Relaxed structures from a DFT study of a free-standing 0.59 nm thick (101) film of MoSi2 (I4/mmm); 6 atomic layers, both faces Si-terminated and cut 0.99 Å above the next Mo layer, with 7.4 Cl atoms/nm² adsorbed in an ordered layer on the top face

They can include metastable forms, forms that only their symmetry keeps from distorting, and reference structures, such as a clean host or a free molecule. Many lattices were held, and may come from another functional.

A film (1 Cl, 2 Mo and 4 Si atoms), relaxed in PBEsol:
7
Lattice="3.2033 0 0 1.6017 4.2253 0 0 0 20" pbc="T T F"
Si 1.778 3.074 7.66
Mo 3.38 1.281 8.568
Si 3.379 3.751 9.471
Si 1.778 1.912 10.407
Mo 0.176 0.136 11.45
Si 3.379 2.547 12.189
Cl 1.78 3.313 13.842

A film (1 Cl, 2 Mo and 4 Si atoms), relaxed in PBEsol:
7
Lattice="3.2033 0 0 1.6017 4.2253 0 0 0 20" pbc="T T F"
Si 1.816 2.92 7.557
Mo 3.417 1.14 8.474
Si 3.417 3.617 9.361
Si 1.816 1.806 10.328
Mo 0.214 0.05 11.34
Si 3.417 2.563 12.088
Cl 3.417 1.102 13.666

A film (1 Cl, 2 Mo and 4 Si atoms), relaxed in r2SCAN:
7
Lattice="3.2033 0 0 1.6017 4.2253 0 0 0 20" pbc="T T F"
Si 1.816 2.919 7.549
Mo 3.417 1.138 8.463
Si 3.417 3.611 9.357
Si 1.816 1.799 10.325
Mo 0.214 0.038 11.337
Si 3.417 2.547 12.083
Cl 3.417 1.146 13.7
